Relaxed structures from a DFT study of an O vacancy near the interface of Si4O5N2 on Si(001)

They can include metastable forms and reference structures, such as a clean host or a free molecule. Learned potentials proposed many of the starting structures, and made any amorphous part.

A periodic cell (H12N44O107Si308, charge +2), relaxed in HSE06:
471
Lattice="11.5491 11.5491 0 -11.5491 11.5491 0 -0.5436 -0.5228 28.8671" pbc="T T T"
O -0.605 18.887 0.148
O -0.633 7.337 0.195
O -8.243 11.329 0.342
O 3.315 11.325 0.35
O -11.153 11.364 0.326
O 0.407 11.358 0.342
Si -1.232 11.432 0.533
Si 10.305 11.427 0.529
Si -2.251 3.857 0.612
O 5.166 6.047 0.616
Si -6.603 11.268 0.642
Si 4.956 11.265 0.641
Si -2.215 15.41 0.59
O 5.156 17.599 0.613
Si 2.191 3.582 0.664
Si -6.963 7.561 0.671
Si 4.578 7.552 0.678
Si 2.21 15.13 0.662
Si 5.199 14.861 0.832
Si -6.354 14.863 0.873
Si -2.079 7.471 1.029
Si -2.041 19.021 1.003
Si 2.287 19.148 1.036
Si 2.28 7.596 1.051
Si -9.7 11.362 1.138
Si 1.861 11.36 1.147
O -5.974 8.095 1.848
O 5.57 8.092 1.849
Si 9.565 13.346 1.835
Si -1.973 13.353 1.831
Si 1.787 5.534 2.046
Si -1.994 9.597 1.99
Si 9.563 9.591 1.984
Si 1.807 17.086 2.042
Si 5.489 13.029 2.138
Si -6.069 16.816 2.065
Si 5.472 16.807 2.053
Si 1.84 1.841 2.238
Si -6.061 13.018 2.153
Si 1.852 13.392 2.24
Si -2.14 17.09 2.235
Si -2.184 5.537 2.256
Si -6.008 9.68 2.304
Si 5.543 9.677 2.305
Si 1.823 9.433 2.405
Si 1.819 20.982 2.393
Si -3.958 13.277 3.272
Si 7.584 13.276 3.273
Si -0.19 1.863 3.424
Si -4.166 5.618 3.443
Si -0.153 5.565 3.445
Si -3.931 9.665 3.409
Si 7.623 9.657 3.404
Si -0.181 13.415 3.423
Si -0.13 17.117 3.446
Si -4.136 17.165 3.424
Si 3.647 5.569 3.519
Si -0.207 9.46 3.534
Si 3.654 17.118 3.521
Si -0.204 21.009 3.531
Si -7.853 13.28 3.64
Si 3.706 13.282 3.639
Si -7.858 9.571 3.748
Si 3.697 9.57 3.755
Si -4.054 7.622 4.721
Si 7.504 7.615 4.714
Si -4.046 15.205 4.738
Si 7.495 15.202 4.744
Si -0.196 7.502 4.825
Si -3.965 11.495 4.832
Si -0.183 11.454 4.793
Si 7.582 11.489 4.827
Si 11.364 11.452 4.794
Si -0.189 19.053 4.825
Si -0.173 3.705 4.87
Si 3.696 7.517 4.885
Si -7.849 15.239 4.922
Si 3.702 15.239 4.924
Si -0.167 15.256 4.869
Si 3.699 19.069 4.883
Si -7.91 11.452 5.058
Si 3.644 11.455 5.058
Si -2.145 7.533 6.144
Si -2.141 19.08 6.143
Si -2.138 3.698 6.168
Si 1.746 3.682 6.239
Si 1.733 7.534 6.192
Si -5.912 7.56 6.193
Si 5.641 7.552 6.186
Si -5.893 11.428 6.224
Si -2.07 11.443 6.199
Si 5.657 11.424 6.225
Si 9.475 11.442 6.198
Si -5.903 15.22 6.215
Si -2.133 15.246 6.167
Si 1.748 15.23 6.241
Si 5.643 15.22 6.221
Si 1.736 19.085 6.192
Si -9.883 11.433 6.258
Si 1.669 11.434 6.258
Si -2.133 5.626 7.541
Si -2.107 9.477 7.514
Si 1.704 9.472 7.536
Si 5.611 9.476 7.549
Si 9.438 9.475 7.512
Si -5.905 17.17 7.549
Si -2.133 17.173 7.541
Si 1.707 21.022 7.537
Si 1.72 1.778 7.612
Si -5.905 5.626 7.551
Si 1.742 5.625 7.576
Si -5.934 9.484 7.555
Si -5.925 13.315 7.594
Si -2.097 13.339 7.576
Si 1.72 13.327 7.615
Si 5.621 13.312 7.594
Si 9.448 13.339 7.574
Si 1.741 17.176 7.575
Si -4.02 5.626 8.943
Si -0.197 5.629 8.92
Si 3.694 5.624 8.909
Si -7.903 9.491 8.867
Si -4.014 9.484 8.91
Si -0.194 9.478 8.904
Si 3.642 9.485 8.865
Si 7.528 9.477 8.907
Si -7.874 13.292 8.914
Si -4.016 13.297 8.945
Si 3.675 13.292 8.917
Si 7.527 13.301 8.942
Si -4.022 17.167 8.942
Si -0.199 17.171 8.919
Si 3.692 17.178 8.905
Si -0.196 21.028 8.898
Si -0.19 1.775 8.954
Si -0.188 13.319 8.96
Si -7.893 7.588 10.243
Si 3.646 7.584 10.245
Si -7.872 15.215 10.247
Si 3.674 15.223 10.241
Si -0.18 -0.169 10.301
Si -4.039 3.678 10.266
Si -0.178 3.693 10.283
Si -4.022 7.573 10.275
Si -0.179 7.578 10.27
Si 7.511 7.564 10.273
Si -7.893 11.371 10.277
Si -4.029 11.378 10.322
Si -0.181 11.377 10.312
Si 3.646 11.368 10.275
Si 7.507 11.377 10.311
Si -4.034 15.221 10.27
Si -0.179 15.237 10.289
Si -0.182 19.126 10.259
Si -2.119 3.646 11.595
Si 1.767 3.65 11.621
Si -5.972 7.647 11.597
Si -2.092 7.595 11.622
Si 5.56 7.635 11.603
Si -5.963 15.212 11.612
Si -2.117 15.177 11.606
Si 1.77 15.189 11.621
Si 5.579 15.239 11.606
Si -2.102 19.134 11.603
Si 1.74 19.09 11.634
Si 1.74 7.542 11.652
Si -9.792 11.364 11.672
Si -5.991 11.371 11.658
Si -2.097 11.374 11.684
Si 1.756 11.358 11.684
Si 5.547 11.373 11.651
Si 9.444 11.382 11.659
Si -2.078 5.603 12.834
Si -6.021 5.689 12.841
Si 5.497 5.661 12.835
Si -2.075 17.148 12.824
Si 1.761 17.117 12.939
Si -2.122 1.756 13.015
Si 1.744 5.567 12.96
Si 9.425 9.473 13.037
Si -9.802 13.293 13.036
Si -5.992 13.292 13.005
Si -2.114 13.294 13.045
Si 1.737 13.287 13.047
Si 5.522 13.311 12.975
Si -9.751 9.441 13.056
Si 1.79 9.439 13.078
Si -5.933 9.5 13.101
Si -2.104 9.471 13.078
Si 5.581 9.5 13.097
Si -4.042 5.774 14.03
Si -4.062 17.282 13.993
Si -0.225 5.416 14.24
Si -0.207 16.951 14.215
Si 3.667 5.626 14.326
Si 7.443 13.314 14.302
Si 3.685 17.211 14.303
Si -0.175 20.921 14.347
Si -0.197 1.702 14.388
Si -0.156 9.381 14.406
Si -4.078 13.248 14.367
Si -0.192 13.229 14.422
Si 3.657 13.346 14.427
Si -7.881 13.35 14.423
Si -7.843 9.419 14.503
Si 3.691 9.425 14.533
Si -3.998 9.598 14.512
Si 7.532 9.606 14.471
Si -4.243 3.865 15.275
Si -4.243 15.384 15.263
Si -0.125 7.318 15.545
Si 7.486 7.509 15.528
Si -0.101 18.874 15.495
Si -4.018 7.524 15.594
Si -11.768 11.284 15.719
Si 3.591 15.344 15.734
Si -0.301 3.58 15.809
Si 3.574 3.763 15.787
Si -0.203 11.287 15.797
Si -7.796 11.416 15.767
Si 3.704 11.427 15.808
Si -0.271 15.135 15.807
Si 3.712 7.426 15.882
Si -7.818 7.452 15.878
Si 7.523 11.58 15.935
Si -3.935 11.509 16.046
Si -2.085 18.509 16.616
Si -2.511 3.837 16.742
Si -2.496 15.35 16.711
Si -2.065 7.04 16.786
Si -5.942 15.955 16.791
Si 5.598 15.984 16.786
Si 5.764 6.755 16.931
Si -9.819 11.687 16.895
Si 1.682 18.416 16.943
Si -5.765 6.78 16.956
Si 1.674 6.804 16.962
Si 1.719 11.716 17.012
H -9.863 13.174 17.027
H 1.705 13.216 17.018
Si 1.682 15.904 17.047
Si 1.633 4.255 17.112
Si -5.976 11.471 17.297
Si 5.539 11.514 17.304
Si 9.564 11.583 17.258
N -2.257 5.386 17.434
N -2.278 16.926 17.39
Si -1.881 11.475 17.469
O -3.273 14.257 17.732
O -3.27 2.717 17.766
O -6.177 10.064 18.189
O 5.379 10.116 18.223
O 9.144 10.29 18.217
O 1.376 7.784 18.251
O -5.515 15.464 18.339
O 6.026 15.489 18.33
N -1.893 19.179 18.272
O 1.36 19.384 18.259
N -1.775 7.591 18.423
O -2.069 10.19 18.443
N -5.927 12.861 18.417
N 5.623 12.888 18.425
O -1.376 1.004 18.484
O -5.248 6.942 18.513
O 6.302 6.96 18.492
O -1.334 12.633 18.531
O 1.946 15.24 18.532
O 1.758 3.424 18.584
Si -4.661 14.103 18.579
Si 6.873 14.137 18.597
Si 8.865 8.913 18.869
Si -1.901 17.554 18.906
Si -1.848 5.971 18.968
Si -9.646 11.344 19.176
Si 1.822 11.47 19.345
Si -2.15 8.905 19.419
O -0.445 17.1 19.433
O -0.421 5.402 19.499
Si -7.086 9.877 19.538
Si 4.408 9.939 19.544
O -8.118 8.617 19.578
O 3.418 8.651 19.555
N -7.976 11.379 19.572
N 3.54 11.436 19.593
Si 1.812 8.34 19.696
Si 1.829 19.865 19.724
Si -7.022 12.813 19.783
Si 4.506 12.866 19.783
Si -4.398 7.033 19.895
N 1.025 13.01 19.932
Si -4.475 18.522 19.91
Si -0.874 1.098 20.008
N -3.736 8.637 20.015
N 7.728 8.646 20.017
Si -0.699 12.838 20.028
Si 1.887 14.564 20.005
Si 1.864 2.95 20.118
N -10.312 9.955 20.081
N 1.19 9.957 20.052
O -4.131 13.821 20.069
O 7.377 13.862 20.105
N -3.077 17.48 20.116
N 0.935 1.088 20.155
N -3.052 5.896 20.155
N -8.146 13.954 20.602
N 3.45 14.065 20.558
O 1.385 7.048 20.689
O 1.362 18.624 20.711
O -1.163 8.999 20.755
O -6.117 9.681 20.807
O 5.382 9.704 20.819
O -3.984 11.218 20.822
O 7.527 11.256 20.798
Si 0.419 17.245 20.809
O -1.463 2.282 20.917
Si 0.437 5.68 20.85
H -5.397 6.816 20.944
O 10.503 11.243 20.861
O -0.947 11.508 20.898
O -1.407 14.016 20.898
O 1.257 15.822 20.931
O 1.285 4.217 21.012
H 6.073 6.773 20.952
Si -4.511 9.71 21.078
Si 6.969 9.774 21.095
Si -0.096 10.171 21.183
Si -11.027 10.997 21.218
Si -4.481 12.712 21.214
Si 6.999 12.746 21.235
N -6.168 12.71 21.308
N 5.328 12.7 21.331
Si -2.54 17.202 21.738
Si -2.515 5.624 21.763
N -0.816 17.461 22.015
N -0.782 5.87 22.067
H 2.864 12.072 22.078
Si -7.624 13.104 22.111
Si 3.843 13.161 22.068
O -2.838 4.104 22.219
H -8.514 11.946 22.184
O -2.914 15.705 22.194
Si -2.313 2.593 22.305
Si -2.296 14.214 22.263
O -3.565 13.21 22.441
O 7.931 13.191 22.478
O -3.487 18.263 22.515
O -3.456 6.649 22.587
O -4.209 9.24 22.604
O 7.325 9.262 22.583
O 0.552 10.374 22.663
O -10.695 10.917 22.748
Si -4.305 7.797 23.339
Si 7.217 7.82 23.331
O -5.892 7.429 23.38
O 5.632 7.455 23.373
O -1.355 2.318 23.564
O -7.539 13.634 23.643
O 3.946 13.598 23.631
O -1.398 14.011 23.575
Si -0.583 17.754 23.711
H 1.286 4.75 23.795
Si -0.576 6.172 23.763
H 1.16 16.219 23.759
O -0.71 19.344 24.048
O -0.738 7.752 24.11
Si 1.013 10.911 24.154
O -8.287 8.113 24.323
N 0.853 17.023 24.288
H -4.458 4.389 24.378
N 0.869 5.475 24.36
O 3.237 8.1 24.352
Si -10.415 11.07 24.371
O 2.515 11.51 24.361
H -4.44 15.92 24.382
O -1.917 17.144 24.416
O -1.9 5.543 24.474
O -8.906 11.571 24.564
O 0.056 12.127 24.595
Si -6.815 7.531 24.705
Si 4.714 7.525 24.712
O 0.145 0.659 24.906
N -3.705 7.763 24.94
Si 3.588 12.606 24.916
N -3.713 19.323 24.917
Si -1.072 1.709 25.041
Si -7.841 12.71 24.993
Si -1.052 13.237 24.951
N 0.889 9.511 25.123
N 0.917 21.085 25.07
N -4.423 4.973 25.198
N -4.415 16.526 25.187
Si -3.15 6.106 25.347
Si -3.154 17.669 25.326
Si -0.612 20.354 25.326
O 4.636 6.039 25.385
O -6.923 6.056 25.399
Si -0.627 8.78 25.368
O -1.745 9.936 25.447
O 9.814 9.954 25.436
O 4.914 11.826 25.422
Si -9.325 8.521 25.516
O -6.504 11.959 25.468
Si 2.21 8.538 25.551
O -2.313 12.487 25.631
O 9.202 12.485 25.648
N 5.384 8.63 25.843
N -6.157 8.652 25.831
Si 1.354 17.111 25.946
O -0.672 2.911 26.015
Si 1.363 5.597 26.015
Si 7.06 8.852 26.048
N 7.275 10.57 26.03
O -0.519 14.357 25.973
Si -4.476 8.856 26.057
N -4.248 10.576 26.07
O 3.053 13.532 26.125
Si -5.798 5.168 26.194
O 1.813 7.128 26.237
O -8.452 13.621 26.16
Si -5.78 16.724 26.198
O 1.802 18.648 26.16
Si -2.618 11.033 26.276
Si 8.902 11.023 26.275
O 2.486 16.04 26.376
O 2.515 4.556 26.46
O -8.583 9.383 26.647
O 2.976 9.42 26.65
Si -5.56 11.509 26.724
Si 5.926 11.482 26.662
O -0.627 19.497 26.689
O -0.65 7.962 26.753
N 5.11 15.247 26.808
N -6.409 15.268 26.852
N -2.645 17.753 26.935
N -2.657 6.192 26.965
Si 3.415 14.864 27.015
N 0.015 16.829 26.996
N 0.021 5.312 27.054
Si -8.107 14.927 27.081
Si -7.088 9.128 27.183
Si 4.456 9.12 27.194
O 6.472 12.863 27.302
Si -0.386 15.189 27.349
Si -0.403 3.685 27.403
O -5.233 6.048 27.444
O -5.011 12.871 27.412
O -5.218 17.63 27.428
Si -1.056 18.103 27.415
Si -1.076 6.564 27.462
O -4.09 8.398 27.57
O 7.485 8.412 27.553
N -6.452 10.568 27.893
N 5.108 10.552 27.896
O -2.289 11.025 27.863
O 9.228 11.001 27.861
Si 6.089 14.318 27.939
Si -3.906 6.819 27.969
Si -5.45 14.336 27.997
Si -3.882 18.381 27.955
O 0.743 2.869 28.183
O -7.175 7.923 28.238
O 4.354 7.912 28.241
O 0.728 14.421 28.214
O -1.665 15.152 28.3
O -1.615 3.674 28.434
O -4.084 3.424 28.475
H 1.242 18.849 28.537
H 1.223 7.315 28.561
O -4.112 15.043 28.554
N 3.199 14.564 28.728
N -8.349 14.584 28.772

A periodic cell (H12N44O107Si308, charge +1, net moment 1 μB), relaxed in HSE06:
471
Lattice="11.5491 11.5491 0 -11.5491 11.5491 0 -0.5436 -0.5228 28.8671" pbc="T T T"
O -0.631 7.327 0.184
O -0.613 18.859 0.154
O -8.242 11.327 0.345
O 3.312 11.322 0.348
O -11.154 11.36 0.33
O 0.404 11.356 0.339
Si -1.236 11.426 0.528
Si 10.304 11.419 0.533
Si -2.249 3.851 0.609
O 5.166 6.042 0.617
Si -6.602 11.261 0.637
Si 4.953 11.259 0.637
Si -2.222 15.399 0.585
O 5.16 17.592 0.615
Si 2.196 3.579 0.667
Si 4.58 7.547 0.678
Si -6.96 7.554 0.673
Si 2.21 15.123 0.659
Si 5.199 14.856 0.83
Si -6.354 14.856 0.864
Si -2.076 7.463 1.017
Si 2.28 7.591 1.047
Si -2.051 19.009 1.003
Si 2.289 19.143 1.035
Si -9.699 11.359 1.139
Si 1.858 11.356 1.145
Si -1.975 13.346 1.83
Si 9.566 13.342 1.836
O -5.982 8.086 1.859
O 5.569 8.088 1.851
Si 1.79 5.531 2.047
Si -1.994 9.589 1.984
Si 9.563 9.581 1.984
Si 1.807 17.081 2.039
Si -6.061 13.014 2.149
Si 5.489 13.023 2.136
Si -6.07 16.807 2.064
Si 5.473 16.8 2.056
Si -9.707 13.387 2.24
Si 1.851 13.388 2.24
Si -2.146 17.079 2.234
Si -2.183 5.533 2.252
Si -6.01 9.675 2.303
Si 5.542 9.675 2.304
Si 1.822 9.428 2.402
Si 1.821 20.977 2.392
Si -3.96 13.274 3.272
Si 7.584 13.274 3.273
Si -0.188 1.862 3.425
Si -4.164 5.615 3.442
Si -0.153 5.563 3.443
Si -3.93 9.661 3.406
Si 7.623 9.654 3.403
Si -0.183 13.412 3.421
Si -0.132 17.113 3.442
Si -4.14 17.159 3.425
Si 3.649 5.567 3.52
Si -0.207 9.457 3.53
Si 3.653 17.114 3.522
Si -0.203 21.005 3.531
Si -7.85 13.277 3.641
Si 3.706 13.279 3.638
Si -7.858 9.57 3.749
Si 3.696 9.569 3.753
Si -4.054 7.619 4.72
Si 7.504 7.612 4.714
Si -4.047 15.201 4.74
Si 7.496 15.2 4.744
Si -0.195 7.5 4.824
Si 11.366 11.45 4.792
Si -3.965 11.491 4.829
Si -0.183 11.452 4.79
Si 7.584 11.487 4.826
Si -0.189 19.048 4.824
Si -0.172 3.705 4.87
Si 3.698 7.516 4.885
Si -7.848 15.238 4.923
Si 3.702 15.237 4.924
Si -0.167 15.254 4.868
Si 3.699 19.067 4.883
Si -7.909 11.451 5.059
Si 3.644 11.453 5.058
Si -2.144 7.533 6.144
Si -2.14 19.079 6.143
Si -2.136 3.698 6.169
Si 1.747 3.682 6.24
Si 1.734 7.533 6.191
Si -5.911 7.559 6.194
Si 5.642 7.552 6.187
Si -5.893 11.427 6.225
Si -2.07 11.443 6.197
Si 5.659 11.424 6.224
Si 9.477 11.442 6.196
Si -5.903 15.22 6.217
Si -2.133 15.246 6.167
Si 1.748 15.23 6.241
Si 5.644 15.22 6.222
Si 1.737 19.083 6.192
Si -9.883 11.433 6.259
Si 1.669 11.434 6.256
Si -2.132 5.628 7.542
Si -2.107 9.478 7.513
Si 1.706 9.473 7.535
Si 9.442 9.476 7.511
Si -2.132 17.173 7.542
Si 1.708 21.022 7.537
Si 1.72 1.778 7.613
Si -5.904 5.626 7.554
Si 1.743 5.626 7.578
Si -5.935 9.483 7.556
Si 5.615 9.478 7.55
Si -5.926 13.314 7.594
Si -2.097 13.338 7.575
Si 1.721 13.327 7.614
Si 5.623 13.312 7.594
Si 9.451 13.339 7.574
Si -5.903 17.172 7.552
Si 1.742 17.176 7.577
Si -4.019 5.628 8.946
Si -0.197 5.63 8.922
Si 3.696 5.626 8.911
Si -7.904 9.492 8.869
Si -4.014 9.486 8.909
Si -0.194 9.482 8.902
Si 3.645 9.489 8.864
Si 7.534 9.482 8.906
Si -7.874 13.294 8.917
Si -4.017 13.299 8.943
Si 3.676 13.294 8.915
Si 7.532 13.303 8.941
Si -4.02 17.169 8.946
Si -0.197 17.174 8.922
Si 3.692 17.181 8.909
Si -0.194 21.03 8.9
Si -0.188 1.777 8.957
Si -0.188 13.321 8.958
Si -7.894 7.592 10.249
Si 3.651 7.589 10.246
Si -7.871 15.217 10.25
Si 3.677 15.223 10.242
Si -0.178 -0.167 10.305
Si -4.033 3.678 10.268
Si -0.177 3.695 10.286
Si -4.023 7.577 10.277
Si -0.179 7.583 10.269
Si 7.521 7.572 10.272
Si -7.895 11.374 10.281
Si -4.031 11.381 10.321
Si -0.181 11.38 10.31
Si 3.651 11.371 10.275
Si 7.516 11.382 10.312
Si -4.035 15.221 10.271
Si -0.178 15.238 10.289
Si -0.179 19.13 10.264
Si -2.115 3.645 11.601
Si 1.768 3.653 11.624
Si 1.741 7.549 11.648
Si -2.093 7.601 11.622
Si 5.571 7.647 11.598
Si -5.973 7.655 11.603
Si 5.555 11.379 11.648
Si -5.963 15.211 11.617
Si -2.118 15.179 11.605
Si 1.771 15.193 11.62
Si 5.584 15.239 11.606
Si -2.095 19.144 11.612
Si 1.74 19.099 11.643
Si -9.792 11.368 11.68
Si -5.992 11.375 11.66
Si -2.099 11.381 11.679
Si 1.758 11.364 11.68
Si 9.449 11.388 11.668
Si -2.074 5.609 12.831
Si -6.017 5.69 12.837
Si 5.511 5.673 12.822
Si -2.072 17.151 12.822
Si 1.762 17.12 12.941
Si -2.11 1.759 13.031
Si 1.747 5.577 12.955
Si -9.804 13.298 13.043
Si -6.001 13.291 13.014
Si -2.117 13.298 13.045
Si 1.739 13.291 13.046
Si 5.532 13.313 12.978
Si -9.754 9.448 13.071
Si 1.792 9.448 13.074
Si -5.942 9.511 13.109
Si -2.11 9.481 13.074
Si 5.596 9.511 13.095
Si 9.436 9.483 13.051
Si -4.039 5.777 14.027
Si -4.055 17.289 13.995
Si -0.222 5.426 14.238
Si -0.209 16.954 14.215
Si 3.683 5.647 14.303
Si 7.451 13.311 14.311
Si 3.69 17.212 14.298
Si -0.186 1.705 14.412
Si -0.16 9.396 14.395
Si -0.193 13.233 14.421
Si -7.891 13.342 14.437
Si -4.081 13.251 14.369
Si 3.663 13.349 14.423
Si -0.171 20.948 14.376
Si -7.848 9.439 14.521
Si 3.701 9.439 14.521
Si -4.003 9.611 14.513
Si 7.542 9.621 14.482
Si -4.232 3.867 15.272
Si -4.242 15.389 15.262
Si -0.13 7.339 15.529
Si 7.495 7.517 15.528
Si -0.101 18.878 15.491
Si -4.022 7.532 15.585
Si 3.584 3.786 15.748
Si 3.598 15.344 15.729
Si -0.282 3.598 15.818
Si -11.736 11.305 15.771
Si -0.205 11.294 15.795
Si -7.84 11.424 15.814
Si 3.713 11.433 15.805
Si -0.276 15.136 15.809
Si 3.723 7.445 15.862
Si -7.816 7.454 15.87
Si 7.555 11.589 15.961
Si -3.95 11.519 16.054
Si -2.079 18.513 16.623
Si -2.498 3.846 16.739
Si -2.504 15.348 16.72
Si -2.069 7.055 16.775
Si -5.945 15.964 16.783
Si 5.606 15.987 16.781
Si -5.766 6.784 16.949
Si 1.68 6.838 16.927
Si 5.769 6.763 16.924
Si 1.687 18.399 16.924
Si -9.826 11.671 17.036
Si 1.724 11.718 17.006
H 1.71 13.217 17.008
Si 1.687 15.897 17.039
Si 1.673 4.324 17.075
H -9.852 13.169 17.076
Si -5.998 11.487 17.311
Si 5.553 11.518 17.301
Si 9.6 11.611 17.319
N -2.265 5.403 17.421
N -2.28 16.927 17.39
Si -1.888 11.486 17.466
O -3.288 14.261 17.743
O -3.262 2.729 17.762
O 1.383 7.808 18.225
O -6.204 10.091 18.207
O 5.382 10.12 18.218
O 9.151 10.28 18.214
O 1.363 19.341 18.243
O -5.522 15.475 18.329
O 6.031 15.492 18.324
N -1.885 19.173 18.28
N -1.789 7.608 18.411
O -2.081 10.205 18.443
N -5.944 12.868 18.431
N 5.63 12.893 18.421
O -1.362 1.008 18.541
O 1.906 3.614 18.549
O -5.25 6.947 18.504
O 6.303 6.967 18.488
O -1.331 12.642 18.525
O 1.953 15.24 18.527
Si -4.681 14.109 18.59
Si 6.884 14.141 18.595
Si 8.896 8.916 18.894
Si -1.899 17.549 18.909
Si -1.856 5.987 18.956
Si 1.826 11.474 19.34
Si -2.163 8.916 19.415
Si -9.726 11.417 19.378
O -0.451 17.078 19.436
O -0.429 5.425 19.475
O -8.121 8.616 19.55
O 3.418 8.657 19.546
Si 4.41 9.941 19.537
Si -7.124 9.901 19.554
N -8.011 11.394 19.631
N 3.544 11.439 19.589
Si 1.81 8.345 19.68
Si 1.828 19.86 19.698
Si -7.047 12.831 19.803
Si 4.514 12.868 19.779
Si -4.404 7.043 19.889
N 1.026 13.011 19.927
Si -4.472 18.526 19.904
N 0.992 1.375 19.976
Si 1.859 2.961 20.039
N -3.748 8.648 20.012
N 7.735 8.645 20.021
N 1.189 9.964 20.042
Si -0.699 12.841 20.025
Si 1.891 14.563 20.002
Si -0.727 1.132 20.051
N -3.059 5.907 20.143
N -10.357 9.895 20.113
O -4.156 13.834 20.084
O 7.38 13.867 20.103
N -3.079 17.477 20.115
N -8.124 14.013 20.579
N 3.454 14.064 20.555
O 1.374 7.064 20.669
O -1.169 9.006 20.746
O 1.376 18.601 20.691
Si 0.443 5.674 20.825
O -6.137 9.676 20.81
O 5.384 9.701 20.813
O -4.007 11.228 20.828
O 7.528 11.252 20.802
O 10.565 11.259 20.815
Si 0.424 17.24 20.803
O -1.438 2.276 20.948
H -5.404 6.822 20.937
H 6.075 6.776 20.946
O -0.946 11.513 20.895
O -1.412 14.015 20.895
O 1.258 15.812 20.931
O 1.284 4.238 20.969
Si -4.534 9.718 21.074
Si 6.97 9.772 21.093
Si -0.097 10.172 21.172
Si -4.515 12.719 21.227
Si 7.013 12.748 21.233
N -6.195 12.709 21.336
N 5.337 12.701 21.326
Si 0.08 21.721 21.417
Si -2.517 5.619 21.748
Si -2.538 17.199 21.735
N -0.784 5.873 22.048
N -0.813 17.454 22.015
H 2.873 12.068 22.074
Si -7.67 13.149 22.099
Si 3.852 13.157 22.062
O -2.842 4.103 22.206
H -8.611 12.034 22.171
O -2.915 15.703 22.195
Si -2.3 2.591 22.301
Si -2.306 14.209 22.258
O -3.574 13.21 22.444
O 7.933 13.194 22.479
O -3.484 18.257 22.517
O -3.459 6.643 22.58
O -4.222 9.235 22.598
O 7.321 9.258 22.585
O 0.551 10.369 22.656
O -10.758 10.808 22.73
Si -4.312 7.791 23.327
Si 7.217 7.814 23.327
O -5.899 7.418 23.378
O 5.631 7.447 23.37
O -1.381 2.343 23.594
O 3.948 13.591 23.628
O -1.401 14.002 23.569
Si -0.578 6.166 23.741
O -7.557 13.643 23.651
H 1.183 16.228 23.749
Si -0.585 17.741 23.712
H 1.284 4.748 23.771
O -0.739 7.747 24.1
Si 1.011 10.902 24.147
O -0.718 19.325 24.073
N 0.867 5.468 24.344
O -8.296 8.101 24.334
O 3.236 8.096 24.348
Si -10.443 11.029 24.315
N 0.851 17.013 24.292
H -4.452 4.376 24.373
O 2.513 11.503 24.358
H -4.448 15.914 24.375
O -1.92 17.127 24.417
O -1.897 5.54 24.465
O -8.936 11.554 24.528
O 0.053 12.117 24.591
Si -6.821 7.522 24.703
Si 4.712 7.519 24.707
O 0.127 0.627 24.875
N -3.709 7.756 24.93
Si 3.588 12.598 24.91
Si -1.056 13.227 24.943
N -3.718 19.311 24.916
Si -1.069 1.69 25.036
Si -7.872 12.687 24.97
N 0.888 9.503 25.118
N 0.911 21.069 25.099
N -4.422 4.965 25.191
N -4.42 16.516 25.183
Si -3.149 6.1 25.334
Si -3.157 17.657 25.322
Si -0.611 20.339 25.347
O -6.925 6.046 25.398
O 4.631 6.034 25.382
Si -0.629 8.77 25.359
O -1.749 9.926 25.449
O 4.913 11.817 25.418
Si -9.332 8.512 25.53
Si 2.205 8.526 25.547
O 9.805 9.931 25.451
O -6.534 11.93 25.456
O -2.316 12.478 25.626
O 9.203 12.472 25.661
N -6.159 8.641 25.83
N 5.381 8.623 25.84
Si 1.353 17.102 25.948
O -0.655 2.878 26.026
Si 1.359 5.581 25.997
Si -4.477 8.848 26.046
Si 7.058 8.843 26.045
N 7.273 10.56 26.033
O -0.522 14.342 25.972
N -4.255 10.569 26.06
O 3.055 13.522 26.123
Si -5.796 5.16 26.187
O 1.813 7.111 26.227
O -8.46 13.59 26.163
Si -5.787 16.713 26.191
O 1.804 18.634 26.176
Si -2.625 11.025 26.271
Si 8.902 11.011 26.281
O 2.507 4.534 26.444
O 2.484 16.028 26.377
O -0.647 7.95 26.745
O -8.581 9.367 26.662
O 2.969 9.403 26.652
Si -5.576 11.5 26.704
Si 5.924 11.473 26.659
O -0.629 19.484 26.712
N 5.112 15.239 26.805
N -6.417 15.257 26.844
N -2.65 17.739 26.934
N 0.021 5.298 27.043
N -2.657 6.185 26.954
Si 3.416 14.855 27.011
N 0.012 16.814 26.997
Si -8.116 14.905 27.066
Si -7.084 9.116 27.184
Si 4.452 9.111 27.19
O 6.467 12.854 27.303
Si -0.388 15.174 27.346
Si -0.401 3.671 27.4
O -5.232 6.038 27.44
O -5.024 12.863 27.389
O -5.223 17.615 27.426
Si -1.061 18.085 27.42
Si -1.075 6.551 27.45
O -4.088 8.392 27.56
O 7.479 8.399 27.552
N 5.102 10.545 27.892
N -6.45 10.559 27.892
O -2.297 11.02 27.859
O 9.219 10.987 27.87
Si 6.088 14.311 27.936
Si -3.904 6.812 27.957
Si -5.455 14.325 27.982
Si -3.888 18.368 27.95
O 0.739 2.863 28.197
O -7.158 7.915 28.245
O 4.358 7.906 28.243
O 0.726 14.409 28.214
O -1.665 15.139 28.301
O -1.617 3.672 28.429
O -4.085 3.414 28.475
O -4.114 15.026 28.543
H 1.236 18.845 28.539
H 1.225 7.306 28.556
N 3.199 14.557 28.726
N -8.351 14.578 28.766
